Relaxed structures: R-3m NaInS2(10-14) on P63/mmc WSe2(0001)

3 cells of NaInS2(10-14) on 10 of WSe2(0001), with [3-2-1-1] along [5-4-10]; the film is strained by +5.0% and −0.5% in the plane and −1.2% along its normal. The learned potential PET-MAD placed the film on the substrate, for up to three pairs of terminations. DFT then relaxed up to 6 Å on each side of the interface, with the rest of the substrate held and the rest of the film rigid, and the same atoms of each slab alone.

The interface (21 In, 21 Na, 42 S, 80 Se and 40 W atoms), relaxed in r2SCAN+rVV10:
204
Lattice="-1.6497 8.5719 0 -9.8979 -5.7146 0 0 0 56" pbc="T T F"
Se -9.892 -1.912 6.519
Se -6.592 -1.912 6.519
Se -8.242 0.946 6.519
Se -4.942 0.946 6.519
Se -1.643 0.946 6.519
Se -9.892 3.803 6.519
Se -6.592 3.803 6.519
Se -3.293 3.803 6.519
Se -4.942 6.66 6.519
Se -1.643 6.66 6.519
W -9.894 -3.816 8.183
W -8.245 -0.959 8.183
W -4.945 -0.959 8.183
W -9.894 1.898 8.183
W -6.595 1.898 8.183
W -3.296 1.898 8.183
W -8.245 4.755 8.183
W -4.945 4.755 8.183
W -1.646 4.755 8.183
W -3.296 7.613 8.183
Se -9.894 -1.912 9.843
Se -6.595 -1.912 9.843
Se -8.245 0.945 9.843
Se -4.945 0.945 9.843
Se -1.646 0.945 9.843
Se -9.894 3.803 9.843
Se -6.595 3.803 9.843
Se -3.295 3.803 9.843
Se -4.945 6.66 9.843
Se -1.646 6.66 9.843
Se -9.898 -3.81 13.159
Se -6.599 -3.81 13.159
Se -8.248 -0.952 13.159
Se -4.949 -0.952 13.159
Se -1.65 -0.952 13.159
Se -9.898 1.905 13.159
Se -6.599 1.905 13.159
Se -3.299 1.905 13.159
Se -4.949 4.762 13.159
Se -1.65 4.762 13.159
W -8.248 -4.762 14.826
W -9.898 -1.905 14.826
W -6.599 -1.905 14.826
W -3.299 -1.905 14.826
W -8.248 0.952 14.826
W -4.949 0.952 14.826
W -1.65 0.952 14.826
W -6.599 3.81 14.826
W -3.299 3.81 14.826
W -1.65 6.667 14.826
Se -9.898 -3.81 16.492
Se -6.599 -3.81 16.492
Se -8.248 -0.952 16.492
Se -4.949 -0.952 16.492
Se -1.65 -0.952 16.492
Se -9.898 1.905 16.492
Se -6.599 1.905 16.492
Se -3.299 1.905 16.492
Se -4.949 4.762 16.492
Se -1.65 4.762 16.492
Se -8.248 -4.762 19.701
Se -9.898 -1.905 19.701
Se -6.599 -1.905 19.701
Se -3.299 -1.905 19.701
Se -8.248 0.952 19.701
Se -4.949 0.952 19.701
Se -1.65 0.952 19.701
Se -6.599 3.81 19.701
Se -3.299 3.81 19.701
Se -1.65 6.667 19.701
W -9.898 -3.81 21.367
W -6.599 -3.81 21.367
W -8.248 -0.952 21.367
W -4.949 -0.952 21.367
W -1.65 -0.952 21.367
W -9.898 1.905 21.367
W -6.599 1.905 21.367
W -3.299 1.905 21.367
W -4.949 4.762 21.367
W -1.65 4.762 21.367
Se -8.248 -4.762 23.033
Se -9.898 -1.905 23.033
Se -6.599 -1.905 23.033
Se -3.299 -1.905 23.033
Se -8.248 0.952 23.033
Se -4.949 0.952 23.033
Se -1.65 0.952 23.033
Se -6.599 3.81 23.033
Se -3.299 3.81 23.033
Se -1.65 6.667 23.033
Se -9.898 -3.782 26.312
Se -6.599 -3.777 26.316
Se -8.253 -0.925 26.318
Se -4.951 -0.925 26.317
Se -1.648 -0.925 26.312
Se -9.898 1.933 26.316
Se -6.606 1.929 26.322
Se -3.307 1.927 26.314
Se -4.956 4.791 26.309
Se -1.657 4.789 26.309
W -8.248 -4.73 27.98
W -9.908 -1.88 27.978
W -6.601 -1.875 27.986
W -3.297 -1.878 27.98
W -8.257 0.977 27.986
W -4.954 0.975 27.984
W -1.65 0.981 27.977
W -6.601 3.839 27.981
W -3.31 3.835 27.973
W -1.651 6.693 27.979
Se -9.897 -3.783 29.647
Se -8.262 -0.932 29.646
Se -4.941 -0.929 29.648
Se -1.643 -0.919 29.641
Se -9.905 1.941 29.649
Se -3.303 1.931 29.645
Se -4.952 4.792 29.645
Se -1.667 4.783 29.638
Se -6.595 -3.777 29.651
Se -6.606 1.933 29.65
S -6.614 -0.913 32.846
Na -4.095 0.78 32.847
S -4.434 6.709 32.848
S -10.45 0.068 32.864
Na -7.942 1.722 32.86
Na -1.897 8.391 32.894
S -7.673 -4.258 33.108
S -1.607 2.431 33.087
S -5.463 3.362 33.094
In -5.143 -2.962 33.231
In -8.986 -1.993 33.233
In -2.93 4.681 33.229
In -7.675 -4.385 35.717
S -9.098 -2.132 35.737
Na -2.706 -1.495 35.689
Na -6.537 -0.539 35.686
Na -10.385 0.417 35.695
In -1.621 2.291 35.714
In -5.471 3.236 35.712
S -3.046 4.539 35.731
S -6.899 5.483 35.735
S -0.18 0.075 35.802
S -4.018 1.03 35.796
S -7.87 1.978 35.801
S -7.662 -4.37 38.328
S -1.613 2.297 38.328
S -5.462 3.25 38.328
Na -5.128 -2.796 38.435
Na -8.977 -1.844 38.435
In -0.179 0.061 38.435
In -4.028 1.013 38.435
In -7.877 1.966 38.435
Na -2.928 4.823 38.435
S -2.594 -1.223 38.541
S -6.443 -0.27 38.541
S -10.292 0.682 38.541
S -0.199 0.052 41.034
S -4.048 1.004 41.034
S -7.897 1.957 41.034
Na -7.563 -4.089 41.141
In -2.614 -1.232 41.141
In -6.463 -0.28 41.141
In -10.312 0.673 41.141
Na -1.514 2.578 41.141
Na -5.363 3.531 41.141
S -5.029 -2.516 41.248
S -8.879 -1.563 41.248
S -2.83 5.104 41.248
S -2.634 -1.241 43.741
S -6.484 -0.289 43.741
S -10.333 0.664 43.741
In -5.049 -2.525 43.848
In -8.899 -1.573 43.848
Na -0.1 0.333 43.848
Na -3.949 1.285 43.848
Na -7.799 2.237 43.848
In -2.85 5.094 43.848
S -7.465 -3.809 43.954
S -1.416 2.858 43.954
S -5.265 3.811 43.954
S -9.884 -5.099 46.548
S -5.061 -2.543 46.472
S -8.91 -1.59 46.472
S -3.835 1.568 46.548
S -7.684 2.52 46.548
S -2.862 5.077 46.472
In -7.463 -3.801 46.568
Na -2.529 -0.973 46.606
Na -6.378 -0.021 46.606
Na -10.228 0.932 46.606
In -1.415 2.866 46.568
In -5.264 3.819 46.568
In -9.973 -5.244 49.053
In -3.924 1.423 49.053
In -7.774 2.375 49.053
S -7.49 -3.922 49.179
S -1.442 2.745 49.179
S -5.291 3.697 49.179
Na -4.965 -2.265 49.328
Na -8.815 -1.312 49.328
Na -2.766 5.355 49.328
S -2.425 -0.615 49.488
S -6.275 0.338 49.488
S -10.124 1.29 49.488

The strained slab of R-3m NaInS2(10-14) alone (21 In, 21 Na and 42 S atoms), relaxed in r2SCAN+rVV10:
84
Lattice="-1.6497 8.5719 0 -9.8979 -5.7146 0 0 0 30.24" pbc="T T F"
S -6.614 -0.911 6.772
S -10.462 0.041 6.773
S -4.414 6.706 6.772
Na -4.093 0.754 6.933
Na -7.943 1.701 6.934
Na -1.892 8.372 6.935
S -7.664 -4.262 7.084
S -1.615 2.405 7.083
S -5.464 3.356 7.085
In -5.125 -2.939 7.209
In -8.973 -1.987 7.21
In -2.925 4.681 7.21
In -7.67 -4.383 9.695
S -9.093 -2.138 9.714
Na -2.695 -1.503 9.658
Na -6.539 -0.548 9.658
Na -10.39 0.404 9.655
In -1.62 2.284 9.694
In -5.47 3.236 9.695
S -3.044 4.529 9.714
S -6.893 5.481 9.713
S -0.178 0.07 9.793
S -4.026 1.021 9.793
S -7.875 1.975 9.793
S -7.666 -4.379 12.308
S -1.618 2.288 12.308
S -5.467 3.241 12.308
Na -5.132 -2.805 12.414
Na -8.981 -1.853 12.414
In -0.183 0.052 12.414
In -4.033 1.004 12.414
In -7.882 1.957 12.414
Na -2.933 4.814 12.414
S -2.599 -1.232 12.521
S -6.448 -0.279 12.521
S -10.297 0.673 12.521
S -0.204 0.043 15.014
S -4.053 0.995 15.014
S -7.902 1.948 15.014
Na -7.567 -4.098 15.121
In -2.619 -1.241 15.121
In -6.468 -0.289 15.121
In -10.317 0.664 15.121
Na -1.519 2.569 15.121
Na -5.368 3.522 15.121
S -5.034 -2.525 15.227
S -8.883 -1.572 15.227
S -2.834 5.095 15.227
S -2.639 -1.25 17.721
S -6.488 -0.298 17.721
S -10.337 0.655 17.721
In -5.054 -2.534 17.827
In -8.903 -1.582 17.827
Na -0.105 0.324 17.828
Na -3.954 1.276 17.828
Na -7.803 2.228 17.828
In -2.854 5.085 17.827
S -7.469 -3.818 17.934
S -1.421 2.849 17.934
S -5.27 3.802 17.934
S -9.888 -5.109 20.528
In -7.468 -3.81 20.547
S -5.066 -2.552 20.451
S -8.915 -1.599 20.451
S -3.84 1.559 20.528
S -7.689 2.511 20.528
In -1.419 2.857 20.547
In -5.268 3.81 20.547
S -2.866 5.068 20.451
Na -2.534 -0.982 20.586
Na -6.383 -0.03 20.586
Na -10.232 0.923 20.586
In -9.978 -5.253 23.033
In -3.929 1.414 23.033
In -7.778 2.366 23.033
S -7.495 -3.931 23.159
S -1.446 2.736 23.159
S -5.295 3.688 23.159
Na -4.97 -2.274 23.308
Na -8.819 -1.321 23.308
Na -2.771 5.346 23.308
S -2.43 -0.624 23.468
S -6.279 0.329 23.468
S -10.128 1.281 23.468
